Relaxed surfaces of V4N5 (I4/m)

Miller indices refer to the conventional cell with roughly a = 6.4 Å, c = 4.0 Å. A slab's termination, or an adsorbate's site, needn't be the most stable one. Unless it was free, the lattice is the bulk crystal's, which may come from another functional.

A (001) slab (30 N and 24 V atoms), relaxed in r2SCAN:
54
Lattice="6.3819 0 0 0 6.3819 0 0 0 24.5034" pbc="T T F"
N 0 0 7.063
N 3.814 1.194 7.25
N 1.194 2.568 7.25
N 5.188 3.814 7.25
N 2.568 5.188 7.25
V 1.887 0.742 7.424
V 5.64 1.887 7.424
V 0.742 4.495 7.424
V 4.495 5.64 7.424
N 1.931 0.629 9.254
V 3.821 1.409 9.273
N 5.753 1.931 9.254
V 1.409 2.561 9.273
N 3.191 3.191 9.272
V 4.973 3.821 9.273
N 0.629 4.451 9.254
V 2.561 4.973 9.273
N 4.451 5.753 9.254
V 1.81 0.671 11.198
V 5.711 1.81 11.198
V 0.671 4.572 11.198
V 4.572 5.711 11.198
N 0 0 11.251
N 3.808 1.215 11.274
N 1.215 2.574 11.274
N 5.167 3.808 11.274
N 2.574 5.167 11.274
N 1.976 0.617 13.229
N 5.765 1.976 13.229
N 0.617 4.406 13.229
N 4.406 5.765 13.229
V 3.861 1.381 13.305
V 1.381 2.52 13.305
N 3.191 3.191 13.252
V 5.001 3.861 13.305
V 2.52 5.001 13.305
N 0 0 15.231
V 1.782 0.63 15.23
N 3.82 1.26 15.25
V 5.752 1.782 15.23
N 1.26 2.562 15.25
N 5.122 3.82 15.25
V 0.63 4.6 15.23
N 2.562 5.122 15.25
V 4.6 5.752 15.23
V 3.933 1.304 17.08
V 1.304 2.449 17.08
V 5.078 3.933 17.08
V 2.449 5.078 17.08
N 1.997 0.623 17.254
N 5.758 1.997 17.254
N 0.623 4.385 17.254
N 4.385 5.758 17.254
N 3.191 3.191 17.44

A (130) slab (30 N and 24 V atoms), relaxed in r2SCAN:
54
Lattice="3.9774 0 0 1.9887 10.0906 0 0 0 24.8345" pbc="T T F"
N 3.977 2.007 7.209
N 1.989 0.071 7.3
N 1.989 4.03 7.292
N 3.977 5.943 7.318
N 1.989 8.122 7.301
V 1.989 6.305 7.437
V 3.977 3.919 7.542
V 1.989 10.018 7.499
V 1.989 2.035 7.574
V 1.989 8.035 9.232
N 1.989 6.012 9.319
V 3.977 10.066 9.31
N 1.989 1.985 9.379
V 1.989 3.963 9.444
N 3.977 4.034 9.355
V 3.977 6.156 9.363
N 3.977 8.097 9.407
N 1.989 10.049 9.388
V 1.989 1.972 11.272
N 1.989 4.005 11.436
V 3.977 4.126 11.363
N 3.977 6.08 11.383
N 1.989 8.13 11.369
N 3.977 10.056 11.376
N 3.977 2.05 11.458
V 3.977 8.004 11.502
V 3.977 0.063 11.571
V 3.977 5.991 13.263
V 1.989 8.141 13.333
N 1.989 2.05 13.399
N 3.977 4.004 13.376
V 3.977 1.928 13.472
N 1.989 6.089 13.459
N 3.977 8.015 13.465
N 1.989 10.065 13.451
V 1.989 4.082 13.563
V 1.989 2.091 15.39
N 3.977 6.096 15.446
N 1.989 8.048 15.428
N 1.989 0.042 15.515
N 3.977 2.02 15.479
N 1.989 4.069 15.456
V 1.989 6.079 15.524
V 1.989 9.989 15.471
V 3.977 8.11 15.602
V 3.977 2.135 17.293
V 1.989 4.019 17.261
V 3.977 6.127 17.336
V 3.977 9.84 17.397
N 3.977 0.111 17.517
N 1.989 2.025 17.542
N 1.989 5.983 17.535
N 3.977 8.023 17.534
N 3.977 4.047 17.625

A (100) slab (40 N and 32 V atoms), relaxed in r2SCAN:
72
Lattice="6.3819 0 0 0 7.9547 0 0 0 27.3237" pbc="T T F"
N 0.231 0 7.213
N 2.067 2.066 7.828
N 2.067 5.889 7.828
V 2 0 7.993
V 2.179 3.977 8.121
N 3.863 0 8.306
N 3.909 3.977 8.478
V 5.781 0 8.624
V 3.794 1.924 8.775
V 3.794 6.031 8.775
N 5.723 1.98 9.117
N 5.723 5.974 9.117
V 5.605 3.977 9.388
N 1.174 0 9.682
V 1.19 1.974 9.672
N 1.239 3.977 9.745
V 1.19 5.981 9.672
N 3.181 1.922 10.432
N 3.181 6.032 10.432
N 5.142 0 11.122
N 5.145 3.977 11.087
V 5.149 1.839 11.191
V 5.149 6.116 11.191
N 0.616 1.983 11.687
N 0.616 5.972 11.687
V 0.756 3.977 11.873
V 0.573 0 12.023
V 2.535 1.984 12.181
V 2.535 5.971 12.181
N 2.592 3.977 12.319
N 2.517 0 12.438
V 4.42 3.977 12.89
V 4.432 0 13.037
N 4.376 1.977 13.022
N 4.376 5.978 13.022
N 0.024 3.977 13.616
N 6.358 0 13.708
N 2.006 2 14.301
V 1.95 3.977 14.286
N 2.006 5.954 14.301
V 1.962 0 14.433
N 3.865 3.977 14.885
N 3.79 0 15.004
V 3.846 1.993 15.142
V 3.846 5.962 15.142
V 5.808 3.977 15.301
V 5.626 0 15.451
N 5.766 1.995 15.637
N 5.766 5.96 15.637
V 1.233 2.139 16.132
V 1.233 5.816 16.132
N 1.237 0 16.237
N 1.24 3.977 16.201
N 3.201 2.055 16.892
N 3.201 5.9 16.892
N 5.142 0 17.578
N 5.208 3.977 17.642
V 5.192 2.004 17.651
V 5.192 5.951 17.651
V 0.777 0 17.936
N 0.659 1.997 18.207
N 0.659 5.958 18.207
V 2.588 2.053 18.549
V 2.588 5.901 18.549
V 0.601 3.977 18.7
N 2.473 0 18.845
N 2.518 3.977 19.018
V 4.203 0 19.202
V 4.382 3.977 19.331
N 4.315 1.912 19.496
N 4.315 6.043 19.496
N 6.151 3.977 20.111
